Relaxed point defects in P7As4 (C2/c)

Each is one defect in a periodic cell, named by the atoms that it adds and removes. Nearby atoms may have rearranged, and its site needn't be the most stable one. Unless it was free, the lattice is the bulk crystal's, which may come from another functional.

One As vacancy (As31P56, charge +1), loosely relaxed in r2SCAN+rVV10:
87
Lattice="0 -9.5945 0 -9.7685 0 0.0213 -3.3772 0 -21.99" pbc="T T T"
As -10.903 -5.426 -21.3
P -3.691 -7.807 -21.055
As -6.132 -0.401 -20.961
P -8.452 -2.886 -20.948
P -3.324 -5.72 -20.481
P -10.607 -3.214 -20.53
P -8.328 -0.777 -20.255
P -5.708 -7.822 -20.136
P -12.094 -9.093 -19.661
As -9.525 -6.739 -19.643
P -7.298 -4.114 -19.439
As -4.804 -1.828 -19.368
As -10.681 -3.698 -18.269
P -11.173 -7.662 -18.248
As -3.14 -6.052 -18.164
P -8.803 -5.075 -18.15
P -3.655 -0.218 -18.073
P -4.789 -7.878 -18.047
P -6.484 -2.683 -17.953
As -7.944 -0.856 -17.965
P -10.093 -1.602 -17.418
P -5.177 -7.29 -15.873
P -9.81 -1.955 -15.304
As -7.275 -6.491 -15.196
As -4.588 -9.326 -14.974
P -10.989 -5.588 -14.888
As -9.134 -4.119 -14.856
P -8.692 -8.318 -14.832
P -3.632 -3.274 -14.816
As -11.957 -1.395 -14.709
P -6.431 -1.099 -14.678
P -2.69 -4.767 -13.482
As -10.239 -7.258 -13.425
As -5.313 -2.629 -13.286
P -7.75 -0.005 -13.276
P -6.602 -6.213 -12.923
P -4.308 -8.582 -12.759
P -9.114 -3.698 -12.563
P -11.544 -1.427 -12.422
P -6.384 -8.241 -12.079
As -8.697 -5.904 -11.901
P -11.245 -3.575 -11.938
As -3.996 -1.089 -11.745
As -4.348 -4.011 -10.21
As -9.313 -8.802 -10.132
P -1.957 -6.457 -9.97
P -6.848 -1.573 -10.017
P -4.096 -6.214 -9.453
P -6.57 -3.712 -9.501
P -1.733 -8.57 -9.361
P -8.978 -1.415 -9.423
P -10.53 -5.214 -8.464
As -3.033 -2.652 -8.498
P -5.637 -0.362 -8.525
As -7.96 -7.435 -8.445
As -6.158 -3.706 -7.205
P -7.099 -9.139 -7.083
As -1.301 -8.531 -7.061
As -4.102 -5.804 -7.146
P -2.248 -4.353 -7.09
P -4.751 -1.834 -7.115
As -8.945 -1.004 -7.123
P -9.657 -6.653 -7.022
P -3.435 -7.896 -6.453
P -8.266 -3.118 -6.506
P -7.788 -3.028 -4.391
P -3.07 -7.715 -4.315
P -8.931 -8.977 -3.995
P -1.526 -1.748 -4.042
P -6.632 -6.205 -3.799
As -2.556 -5.497 -3.797
P -4.349 -3.977 -3.82
As -9.899 -3.636 -3.751
As -7.087 -0.881 -3.843
As -5.251 -8.069 -3.651
P -0.686 -0.225 -2.679
As -8.368 -7.187 -2.562
As -3.307 -2.28 -2.59
P -5.814 -4.727 -2.344
P -2.493 -5.796 -1.467
P -9.618 -3.465 -1.45
P -7.202 -1.101 -1.494
P -4.874 -8.05 -1.359
P -9.345 -1.323 -1.025
As -7.099 -8.449 -0.757
P -4.614 -5.914 -0.842
As -2.084 -3.593 -0.775

One As vacancy (As31P56, charge -1), loosely relaxed in r2SCAN+rVV10:
87
Lattice="0 -9.5945 0 -9.7685 0 0.0213 -3.3772 0 -21.99" pbc="T T T"
P -3.472 -8.255 -21.257
As -10.956 -5.599 -21.178
As -6.121 -0.929 -21.168
P -8.641 -3.163 -20.881
P -5.618 -8.284 -20.756
P -3.426 -6.11 -20.714
P -10.795 -3.37 -20.415
P -8.354 -1.027 -20.42
P -12.205 -9.291 -19.458
As -9.816 -6.861 -19.314
P -7.51 -4.304 -19.279
As -4.87 -2.077 -19.293
P -3.619 -6.246 -18.516
As -5.444 -7.878 -18.367
P -11.673 -7.638 -18.091
As -10.905 -3.679 -18.111
As -8.001 -0.906 -18.124
P -4.05 -0.235 -18.08
P -9.061 -5.112 -17.933
P -6.643 -2.792 -17.907
P -10.126 -1.574 -17.424
P -4.782 -6.705 -15.596
P -9.681 -1.769 -15.314
P -8.323 -7.89 -14.897
P -10.828 -5.355 -14.916
P -3.435 -3.009 -14.92
As -6.831 -6.072 -14.843
As -8.954 -3.916 -14.819
P -5.978 -0.573 -14.85
As -4.177 -8.669 -14.703
As -11.811 -1.116 -14.723
P -7.506 -9.371 -13.454
As -10.048 -7.074 -13.528
P -2.571 -4.529 -13.549
As -5.188 -2.321 -13.511
P -6.542 -6.044 -12.517
P -9.022 -3.544 -12.503
P -4.213 -8.387 -12.39
P -11.476 -1.222 -12.413
P -11.164 -3.365 -11.967
P -6.36 -8.166 -11.906
As -8.746 -5.753 -11.772
As -3.928 -1.018 -11.709
As -9.279 -8.781 -10.217
As -4.413 -4.01 -10.203
P -1.998 -6.393 -10.026
P -6.867 -1.604 -10
P -1.72 -8.524 -9.496
P -9.004 -1.393 -9.46
P -4.132 -6.215 -9.448
P -6.614 -3.731 -9.434
As -7.97 -7.438 -8.482
P -10.578 -5.193 -8.486
As -3.091 -2.666 -8.48
P -5.684 -0.389 -8.495
As -1.322 -8.533 -7.207
As -9.009 -1.015 -7.152
P -7.168 -9.144 -7.082
P -9.686 -6.656 -7.075
As -4.132 -5.834 -7.144
P -2.284 -4.366 -7.081
As -6.197 -3.72 -7.136
P -4.791 -1.845 -7.076
P -3.45 -7.969 -6.572
P -8.336 -3.127 -6.522
P -3.03 -7.961 -4.447
P -8.013 -3.021 -4.373
P -6.581 -6.702 -3.974
P -4.217 -4.34 -3.958
As -2.363 -5.822 -3.91
P -9.405 -8.943 -3.75
As -5.149 -8.587 -3.829
As -10.206 -3.456 -3.778
P -1.889 -1.615 -3.787
As -7.58 -0.813 -3.77
P -5.681 -5.238 -2.59
As -8.329 -7.285 -2.487
As -3.555 -2.628 -2.481
P -1.058 -0.193 -2.305
P -2.368 -6.176 -1.605
P -4.812 -8.516 -1.527
P -9.796 -3.548 -1.492
P -7.483 -1.226 -1.47
P -4.495 -6.397 -1.047
As -2.201 -3.971 -0.783
P -9.599 -1.437 -0.846
As -7.049 -8.632 -0.75

One As vacancy (As31P56, charge -3), loosely relaxed in r2SCAN+rVV10:
87
Lattice="0 -9.5945 0 -9.7685 0 0.0213 -3.3772 0 -21.99" pbc="T T T"
P -8.507 -3.486 -21.204
As -10.95 -5.772 -21.071
P -3.606 -8.083 -20.746
As -5.706 -1.46 -20.707
P -8.048 -1.396 -20.688
P -5.72 -8.384 -20.558
P -3.417 -5.911 -20.47
P -10.592 -3.543 -20.537
P -7.337 -4.75 -19.773
As -9.797 -7.002 -19.152
P -12.43 -9.045 -18.891
P -5.969 -3.306 -18.948
As -7.37 -1.448 -18.471
As -6.1 -8.293 -18.238
As -3.231 -5.538 -18.193
As -10.489 -3.668 -18.192
P -8.731 -5.204 -18.108
P -11.606 -7.394 -17.727
P -5.359 -6.185 -17.562
P -9.634 -1.583 -17.643
P -4.331 -0.103 -17.638
P -4.787 -6.513 -15.495
P -9.563 -1.658 -15.486
As -4.13 -8.739 -15.218
P -10.739 -5.209 -14.986
P -3.433 -2.985 -15.041
As -11.762 -1.099 -14.987
P -6.034 -0.594 -14.96
P -8.313 -7.825 -14.918
As -8.876 -3.766 -14.839
As -6.888 -5.979 -14.741
As -10.061 -6.965 -13.587
P -2.505 -4.409 -13.623
As -5.13 -2.256 -13.581
P -7.462 -9.321 -13.507
P -11.415 -1.042 -12.665
P -4.204 -8.223 -12.638
P -8.999 -3.427 -12.522
P -6.569 -6.013 -12.435
P -11.154 -3.164 -12.07
P -6.284 -8.153 -11.937
As -3.838 -0.797 -11.892
As -8.803 -5.661 -11.794
As -9.316 -8.692 -10.256
As -4.473 -3.926 -10.213
P -2.078 -6.295 -10.058
P -6.903 -1.524 -10.011
P -1.77 -8.431 -9.542
P -9.05 -1.3 -9.476
P -4.201 -6.132 -9.439
P -6.674 -3.654 -9.445
As -8.02 -7.35 -8.522
P -10.655 -5.097 -8.517
As -3.186 -2.568 -8.471
P -5.736 -0.325 -8.485
As -1.381 -8.443 -7.247
As -9.063 -0.929 -7.167
P -7.223 -9.039 -7.092
P -9.74 -6.562 -7.117
As -4.181 -5.754 -7.128
P -2.342 -4.27 -7.091
As -6.303 -3.668 -7.144
P -4.888 -1.783 -7.043
P -3.516 -7.904 -6.598
P -8.453 -3.08 -6.566
P -3.078 -7.967 -4.475
P -8.123 -3.053 -4.415
As -2.416 -5.848 -3.853
As -5.193 -8.599 -3.827
P -6.623 -6.712 -3.834
P -4.255 -4.323 -3.788
As -7.636 -0.845 -3.845
As -10.291 -3.47 -3.707
P -9.44 -8.94 -3.598
P -1.923 -1.607 -3.593
P -5.683 -5.291 -2.434
As -8.281 -7.384 -2.294
As -3.53 -2.659 -2.239
P -1.009 -0.255 -2.1
P -2.353 -6.28 -1.562
P -7.37 -1.356 -1.586
P -4.746 -8.633 -1.547
P -9.737 -3.629 -1.457
P -4.454 -6.527 -0.973
P -9.446 -1.551 -0.784
As -6.917 -8.849 -0.698
As -2.122 -4.049 -0.644

One As vacancy (As31P56, charge -2, atomic moments summing to 0.5 μB), loosely relaxed in r2SCAN+rVV10:
87
Lattice="0 -9.5945 0 -9.7685 0 0.0213 -3.3772 0 -21.99" pbc="T T T"
P -8.605 -3.422 -21.224
As -10.963 -5.778 -21.1
As -5.823 -1.488 -20.815
P -3.583 -8.176 -20.734
P -8.163 -1.337 -20.669
P -5.716 -8.461 -20.5
P -3.433 -5.99 -20.508
P -10.667 -3.547 -20.503
P -7.351 -4.684 -19.855
As -9.763 -7.004 -19.206
P -6.01 -3.185 -18.991
P -12.397 -9.079 -18.864
As -7.482 -1.385 -18.443
As -6.062 -8.303 -18.175
As -3.204 -5.562 -18.245
P -8.686 -5.206 -18.157
As -10.475 -3.711 -18.161
P -11.556 -7.392 -17.747
P -5.33 -6.166 -17.582
P -9.682 -1.594 -17.628
P -4.294 -0.113 -17.597
P -4.785 -6.481 -15.502
P -9.558 -1.636 -15.466
As -4.121 -8.702 -15.165
P -10.735 -5.197 -14.973
P -3.416 -2.955 -15.046
As -11.759 -1.06 -14.974
P -6.027 -0.559 -14.953
P -8.316 -7.799 -14.907
As -8.875 -3.749 -14.827
As -6.888 -5.956 -14.742
As -10.061 -6.948 -13.569
P -2.504 -4.386 -13.624
As -5.124 -2.237 -13.593
P -7.459 -9.295 -13.5
P -11.405 -1.028 -12.655
P -4.199 -8.199 -12.625
P -8.992 -3.413 -12.512
P -6.556 -5.986 -12.434
P -11.15 -3.151 -12.064
P -6.285 -8.127 -11.932
As -3.833 -0.784 -11.903
As -8.788 -5.643 -11.786
As -9.295 -8.68 -10.247
As -4.456 -3.923 -10.208
P -2.056 -6.293 -10.04
P -6.892 -1.525 -10.009
P -1.752 -8.431 -9.542
P -9.033 -1.292 -9.478
P -4.185 -6.126 -9.442
P -6.656 -3.652 -9.442
As -8.016 -7.357 -8.481
P -10.638 -5.11 -8.485
As -3.155 -2.585 -8.456
P -5.721 -0.325 -8.484
As -1.374 -8.457 -7.245
As -9.052 -0.935 -7.165
P -7.209 -9.063 -7.083
P -9.742 -6.581 -7.078
As -4.173 -5.757 -7.129
P -2.332 -4.286 -7.065
As -6.276 -3.661 -7.143
P -4.863 -1.787 -7.049
P -3.501 -7.905 -6.59
P -8.422 -3.072 -6.558
P -3.073 -7.981 -4.466
P -8.086 -3.037 -4.409
As -5.184 -8.624 -3.823
P -6.627 -6.744 -3.847
As -2.401 -5.868 -3.846
P -4.254 -4.372 -3.811
As -7.641 -0.836 -3.819
As -10.259 -3.489 -3.737
P -9.461 -8.962 -3.607
P -1.919 -1.645 -3.632
P -5.697 -5.312 -2.449
As -8.303 -7.391 -2.312
As -3.536 -2.7 -2.29
P -1.032 -0.284 -2.127
P -2.364 -6.294 -1.559
P -7.398 -1.362 -1.563
P -4.769 -8.643 -1.533
P -9.74 -3.66 -1.479
P -4.475 -6.536 -0.975
P -9.474 -1.575 -0.797
As -6.954 -8.841 -0.692
As -2.129 -4.077 -0.68

One P vacancy (As32P55, charge +1), loosely relaxed in r2SCAN+rVV10:
87
Lattice="0 -9.5945 0 -9.7685 0 0.0213 -3.3772 0 -21.99" pbc="T T T"
As -10.932 -5.54 -21.355
P -3.747 -8.152 -21.308
As -6.22 -0.812 -21.267
P -8.678 -3.14 -21.021
P -5.857 -8.162 -20.666
P -3.329 -6.082 -20.51
P -10.815 -3.347 -20.507
P -8.418 -1.025 -20.49
P -12.447 -9.162 -19.57
As -9.766 -6.794 -19.509
P -7.519 -4.331 -19.477
As -4.931 -2.127 -19.504
As -12.23 -7.049 -18.516
As -5.796 -8.337 -18.315
As -10.915 -3.767 -18.213
As -8.043 -1.024 -18.201
P -4.109 -0.392 -18.172
P -9.014 -5.138 -18.092
P -6.632 -2.881 -18.064
P -4.652 -6.421 -17.594
P -10.192 -1.645 -17.504
P -4.564 -6.609 -15.447
P -9.617 -1.762 -15.414
P -8.148 -7.807 -15.037
P -5.857 -0.597 -14.952
As -3.984 -8.763 -14.892
As -6.731 -5.913 -14.944
P -10.781 -5.378 -14.922
As -8.946 -3.909 -14.862
P -3.356 -3.088 -14.882
As -11.713 -1.229 -14.676
P -7.326 -9.271 -13.584
As -9.859 -7.082 -13.603
P -2.479 -4.581 -13.483
As -5.089 -2.285 -13.509
P -3.995 -8.351 -12.58
P -6.367 -5.957 -12.616
P -8.927 -3.529 -12.55
P -11.346 -1.266 -12.388
P -6.135 -8.083 -12.058
P -11.057 -3.412 -11.929
As -8.569 -5.738 -11.845
As -3.81 -0.946 -11.748
As -9.261 -8.733 -10.11
As -4.367 -3.912 -10.13
P -1.948 -6.346 -9.953
P -6.865 -1.535 -9.932
P -4.101 -6.146 -9.46
P -1.715 -8.482 -9.43
P -6.596 -3.675 -9.429
P -9.006 -1.358 -9.394
P -10.576 -5.159 -8.367
P -5.7 -0.353 -8.386
As -7.989 -7.406 -8.329
As -3.095 -2.604 -8.341
As -1.364 -8.522 -7.125
As -4.172 -5.819 -7.146
As -6.238 -3.714 -7.119
As -9.046 -1.011 -7.08
P -7.202 -9.145 -6.971
P -2.328 -4.358 -6.989
P -4.845 -1.835 -6.968
P -9.733 -6.645 -6.95
P -3.509 -7.945 -6.538
P -8.373 -3.137 -6.474
P -3.171 -7.912 -4.394
P -7.971 -3.097 -4.336
P -4.359 -4.252 -3.87
P -1.767 -1.762 -3.885
P -9.266 -9.018 -3.82
As -5.355 -8.314 -3.8
P -6.75 -6.429 -3.831
As -2.538 -5.761 -3.816
As -10.113 -3.619 -3.686
As -7.437 -0.93 -3.728
As -8.461 -7.281 -2.46
As -3.525 -2.526 -2.535
P -0.985 -0.263 -2.452
P -5.824 -5.01 -2.407
P -4.939 -8.368 -1.51
P -2.516 -6.062 -1.495
P -9.814 -3.562 -1.379
P -7.455 -1.233 -1.413
P -4.647 -6.257 -0.932
P -9.593 -1.416 -0.869
As -2.273 -3.848 -0.751
As -7.14 -8.598 -0.74

One P vacancy (As32P55, charge -1), loosely relaxed in r2SCAN+rVV10:
87
Lattice="0 -9.5945 0 -9.7685 0 0.0213 -3.3772 0 -21.99" pbc="T T T"
As -5.938 -1.185 -21.205
P -3.487 -8.076 -21.072
As -11.013 -5.546 -21.121
P -8.623 -3.252 -20.937
P -3.511 -5.903 -20.676
P -8.18 -1.149 -20.492
P -5.551 -8.551 -20.378
P -10.759 -3.317 -20.423
P -7.536 -4.459 -19.363
As -4.76 -2.4 -19.406
P -12.346 -8.983 -19.217
As -9.848 -6.815 -19.231
As -3.457 -5.645 -18.369
As -4.723 -9.226 -18.267
As -7.71 -1.051 -18.209
As -10.814 -3.5 -18.093
P -6.485 -3.03 -18.073
P -11.69 -7.393 -17.922
P -9.07 -5.065 -17.936
P -5.34 -6.871 -17.726
P -9.901 -1.426 -17.51
P -4.794 -6.606 -15.616
P -9.579 -1.642 -15.378
P -3.381 -2.936 -14.976
As -4.205 -8.719 -14.933
P -8.314 -7.825 -14.943
As -6.885 -5.972 -14.887
P -10.787 -5.247 -14.949
P -6.038 -0.584 -14.91
As -8.926 -3.795 -14.825
As -11.723 -1.066 -14.787
As -10.033 -6.989 -13.571
P -2.536 -4.441 -13.581
P -7.469 -9.279 -13.48
As -5.116 -2.247 -13.543
P -4.116 -8.283 -12.631
P -6.504 -5.948 -12.582
P -9.007 -3.467 -12.508
P -11.403 -1.153 -12.478
P -6.235 -8.072 -12.017
P -11.154 -3.291 -11.975
As -8.709 -5.692 -11.817
As -3.855 -0.868 -11.807
As -9.258 -8.735 -10.225
As -4.432 -3.931 -10.2
P -1.974 -6.305 -10.065
P -6.891 -1.573 -9.989
P -1.713 -8.443 -9.556
P -4.112 -6.147 -9.499
P -6.635 -3.7 -9.427
P -9.028 -1.345 -9.447
As -7.984 -7.408 -8.457
P -10.577 -5.135 -8.488
P -5.712 -0.371 -8.471
As -3.125 -2.611 -8.448
As -1.363 -8.499 -7.259
As -4.148 -5.804 -7.184
P -7.2 -9.124 -7.063
P -9.724 -6.627 -7.079
P -2.305 -4.336 -7.087
As -6.25 -3.713 -7.12
As -9.051 -0.985 -7.134
P -4.843 -1.835 -7.043
P -3.489 -7.946 -6.606
P -8.391 -3.106 -6.511
P -3.05 -7.986 -4.484
P -8.062 -3.03 -4.361
P -6.578 -6.732 -3.94
As -2.348 -5.869 -3.905
P -4.197 -4.379 -3.945
As -5.156 -8.624 -3.827
As -7.606 -0.822 -3.778
P -9.419 -8.934 -3.695
As -10.246 -3.451 -3.703
P -1.909 -1.607 -3.722
P -5.663 -5.265 -2.577
As -8.305 -7.305 -2.428
As -3.567 -2.668 -2.437
P -1.06 -0.19 -2.239
P -2.36 -6.22 -1.592
P -4.781 -8.563 -1.528
P -7.46 -1.258 -1.487
P -9.802 -3.546 -1.424
P -4.477 -6.445 -1.039
P -9.568 -1.43 -0.806
As -7.006 -8.687 -0.724
As -2.222 -4.007 -0.739

One interstitial As atom (As33P56, charge +1), loosely relaxed in r2SCAN+rVV10:
89
Lattice="0 -9.5945 0 -9.7685 0 0.0213 -3.3772 0 -21.99" pbc="T T T"
As -11.006 -5.784 -21.329
As -6.183 -1.084 -21.29
P -3.671 -8.303 -21.198
P -8.7 -3.352 -21.037
P -3.455 -6.159 -20.702
P -10.844 -3.567 -20.561
P -8.429 -1.223 -20.571
P -5.781 -8.502 -20.524
P -12.17 -9.511 -19.732
As -9.693 -7.091 -19.567
As -4.934 -2.457 -19.544
P -7.563 -4.486 -19.436
As -3.137 -6.291 -18.404
P -11.37 -8.074 -18.253
As -8.162 -1.134 -18.256
P -3.808 -0.81 -18.288
As -5.662 -8.999 -18.238
As -10.908 -3.936 -18.25
P -9.05 -5.379 -18.082
P -6.707 -2.99 -18.058
P -5.338 -6.721 -17.776
P -10.276 -1.81 -17.629
As -3.527 -4.484 -16.531
P -4.809 -6.385 -15.691
P -9.795 -1.742 -15.517
As -3.809 -8.46 -14.906
P -8.219 -7.586 -14.865
As -6.867 -5.641 -14.891
P -5.72 -0.317 -14.924
As -9.144 -3.843 -14.797
As -11.906 -1.246 -14.756
P -10.906 -5.397 -14.604
P -3.513 -3.133 -14.463
P -7.192 -9.019 -13.536
As -5.202 -1.933 -13.278
As -9.786 -6.933 -13.226
P -2.49 -4.527 -13.074
P -3.88 -8.044 -12.59
P -6.292 -5.65 -12.614
P -8.927 -3.299 -12.523
P -11.326 -1.058 -12.508
P -6.008 -7.774 -12.049
P -11.007 -3.138 -11.778
As -8.434 -5.444 -11.68
As -3.715 -0.61 -11.682
As -9.073 -8.607 -10.131
As -4.26 -3.748 -10.122
P -1.778 -6.169 -9.986
P -6.756 -1.444 -9.905
P -1.547 -8.322 -9.524
P -3.939 -5.996 -9.513
P -6.478 -3.579 -9.395
P -8.904 -1.24 -9.424
P -10.432 -5.031 -8.361
As -7.853 -7.322 -8.285
As -2.993 -2.483 -8.303
P -5.621 -0.277 -8.331
As -1.259 -8.419 -7.213
As -4.038 -5.725 -7.19
As -6.135 -3.645 -7.082
As -8.991 -0.952 -7.103
P -2.206 -4.259 -6.989
P -7.145 -9.091 -6.929
P -9.629 -6.553 -6.95
P -4.749 -1.757 -6.919
P -3.409 -7.881 -6.618
P -8.296 -3.08 -6.522
P -3.058 -7.98 -4.476
P -8.007 -3.083 -4.369
P -6.654 -6.717 -3.984
P -4.274 -4.42 -3.956
As -5.201 -8.59 -3.883
P -9.407 -9.057 -3.795
As -2.412 -5.873 -3.835
As -10.2 -3.557 -3.803
P -1.904 -1.723 -3.843
As -7.567 -0.904 -3.732
P -5.776 -5.254 -2.582
As -8.409 -7.358 -2.536
As -3.604 -2.676 -2.536
P -1.102 -0.277 -2.371
P -4.891 -8.559 -1.558
P -2.487 -6.223 -1.534
P -9.86 -3.629 -1.496
P -7.538 -1.311 -1.445
P -4.626 -6.439 -1.031
P -9.673 -1.514 -0.878
As -7.121 -8.697 -0.8
As -2.286 -3.998 -0.804

One interstitial As atom (As33P56, charge +3), loosely relaxed in r2SCAN+rVV10:
89
Lattice="0 -9.5945 0 -9.7685 0 0.0213 -3.3772 0 -21.99" pbc="T T T"
As -10.902 -5.817 -21.332
As -6.138 -1.04 -21.257
P -3.611 -8.274 -21.162
P -8.623 -3.357 -21.014
P -3.34 -6.143 -20.644
P -5.731 -8.446 -20.501
P -10.748 -3.629 -20.488
P -8.354 -1.237 -20.467
P -12.114 -9.568 -19.756
As -9.554 -7.178 -19.652
As -4.814 -2.44 -19.581
P -7.378 -4.564 -19.54
As -2.996 -6.483 -18.362
P -11.179 -8.208 -18.285
P -3.75 -0.805 -18.269
As -5.605 -8.982 -18.223
P -8.779 -5.533 -18.152
As -10.6 -4.052 -18.17
As -7.982 -1.259 -18.16
P -6.515 -3.126 -18.097
P -5.204 -6.708 -17.69
P -10.166 -1.855 -17.612
As -2.811 -4.805 -16.491
P -4.751 -6.449 -15.582
P -9.839 -1.604 -15.479
P -8.176 -7.515 -15.015
As -6.821 -5.568 -14.882
P -5.809 -0.357 -14.854
As -3.897 -8.506 -14.822
As -9.082 -3.66 -14.773
As -11.96 -1.191 -14.694
P -10.943 -5.083 -14.572
P -3.63 -3.014 -14.452
P -7.313 -8.972 -13.569
As -9.905 -6.959 -13.509
As -5.262 -1.916 -13.162
P -2.612 -4.367 -13.026
P -6.418 -5.668 -12.569
P -3.978 -8 -12.532
P -8.997 -3.3 -12.465
P -11.376 -0.974 -12.451
P -6.13 -7.792 -12.031
As -8.624 -5.529 -11.774
P -11.075 -3.047 -11.715
As -3.758 -0.549 -11.601
As -9.178 -8.576 -10.149
As -4.351 -3.754 -10.133
P -1.902 -6.163 -10.002
P -6.849 -1.407 -9.936
P -1.652 -8.312 -9.551
P -4.061 -6.002 -9.508
P -6.595 -3.56 -9.483
P -8.997 -1.214 -9.46
P -10.539 -5.024 -8.389
As -7.955 -7.306 -8.298
As -3.11 -2.48 -8.304
P -5.721 -0.271 -8.334
As -1.359 -8.419 -7.244
As -4.152 -5.721 -7.18
As -6.277 -3.683 -7.169
As -9.111 -0.947 -7.127
P -9.741 -6.546 -6.975
P -2.309 -4.261 -7.007
P -7.261 -9.088 -6.948
P -4.896 -1.797 -6.941
P -3.502 -7.882 -6.628
P -8.422 -3.094 -6.578
P -3.073 -7.981 -4.504
P -8.047 -3.157 -4.441
P -6.619 -6.693 -3.999
P -4.294 -4.377 -3.957
P -9.32 -9.104 -3.872
P -1.875 -1.733 -3.881
As -5.201 -8.563 -3.831
As -2.446 -5.849 -3.836
As -7.504 -0.997 -3.771
As -10.211 -3.582 -3.742
As -8.375 -7.387 -2.593
P -5.779 -5.219 -2.573
As -3.583 -2.642 -2.551
P -1.035 -0.268 -2.437
P -4.869 -8.52 -1.521
P -2.483 -6.177 -1.519
P -7.486 -1.336 -1.455
P -9.843 -3.612 -1.444
P -4.62 -6.386 -1.018
P -9.632 -1.475 -0.905
As -7.104 -8.706 -0.826
As -2.287 -3.948 -0.79

One interstitial As atom (As33P56, charge -1), loosely relaxed in r2SCAN+rVV10:
89
Lattice="0 -9.5945 0 -9.7685 0 0.0213 -3.3772 0 -21.99" pbc="T T T"
As -11.016 -5.65 -21.268
P -8.37 -3.234 -21.309
As -6.045 -0.688 -21.287
P -3.755 -7.828 -20.966
P -10.5 -3.427 -20.729
P -8.242 -1.131 -20.63
P -5.892 -8.076 -20.48
P -3.445 -5.721 -20.416
P -7.201 -4.463 -19.822
As -9.688 -7.006 -19.561
As -4.735 -2.024 -19.561
P -12.373 -9.037 -19.422
As -10.542 -3.863 -18.422
P -8.643 -5.301 -18.35
P -6.439 -3.036 -18.316
As -7.92 -1.214 -18.319
As -5.958 -8.431 -18.173
As -3.084 -5.704 -18.081
P -4.101 -0.304 -18.09
P -11.411 -7.597 -18.037
P -10.099 -1.677 -17.666
P -5.251 -6.343 -17.517
As -10.316 -5.191 -15.942
P -9.73 -1.614 -15.532
P -4.952 -6.537 -15.38
As -8.664 -3.65 -14.989
As -4.122 -8.683 -14.891
P -3.47 -3.358 -14.878
P -5.962 -0.588 -14.943
As -11.91 -1.417 -14.837
P -8.517 -7.951 -14.738
As -7.091 -6.076 -14.717
P -11.541 -6.165 -14.325
As -5.201 -2.34 -13.574
P -7.429 -9.437 -13.465
P -2.836 -4.621 -13.144
As -10.028 -7.373 -12.992
P -9.018 -3.55 -12.635
P -11.432 -1.301 -12.56
P -4.123 -8.37 -12.544
P -6.522 -6.056 -12.461
P -6.253 -8.205 -11.958
P -11.121 -3.404 -11.965
As -3.873 -1.006 -11.847
As -8.702 -5.683 -11.693
As -4.307 -3.912 -10.19
As -9.197 -8.733 -10.116
P -1.919 -6.365 -9.967
P -6.795 -1.533 -9.992
P -4.063 -6.139 -9.463
P -6.526 -3.663 -9.471
P -1.658 -8.496 -9.422
P -8.929 -1.365 -9.43
P -5.624 -0.342 -8.452
As -7.915 -7.402 -8.352
P -10.521 -5.161 -8.414
As -3.02 -2.601 -8.416
As -4.101 -5.792 -7.152
As -6.149 -3.689 -7.176
As -1.285 -8.511 -7.113
As -8.957 -1.01 -7.124
P -7.106 -9.146 -7.011
P -9.661 -6.625 -6.98
P -2.253 -4.332 -7.033
P -4.752 -1.81 -7.033
P -3.429 -7.902 -6.516
P -8.281 -3.14 -6.546
P -3.114 -7.775 -4.368
P -7.874 -3.116 -4.422
P -9.036 -9.091 -3.993
P -1.651 -1.836 -4.043
As -7.182 -0.982 -3.884
As -5.309 -8.177 -3.762
P -6.747 -6.335 -3.809
As -2.67 -5.561 -3.786
P -4.485 -4.08 -3.807
As -10.004 -3.726 -3.836
P -0.764 -0.359 -2.664
As -3.416 -2.401 -2.566
As -8.429 -7.352 -2.524
P -5.925 -4.891 -2.335
P -7.248 -1.286 -1.567
P -4.918 -8.242 -1.473
P -2.589 -5.935 -1.481
P -9.687 -3.63 -1.535
P -9.384 -1.505 -1.064
P -4.715 -6.119 -0.874
As -7.109 -8.66 -0.776
As -2.152 -3.731 -0.805
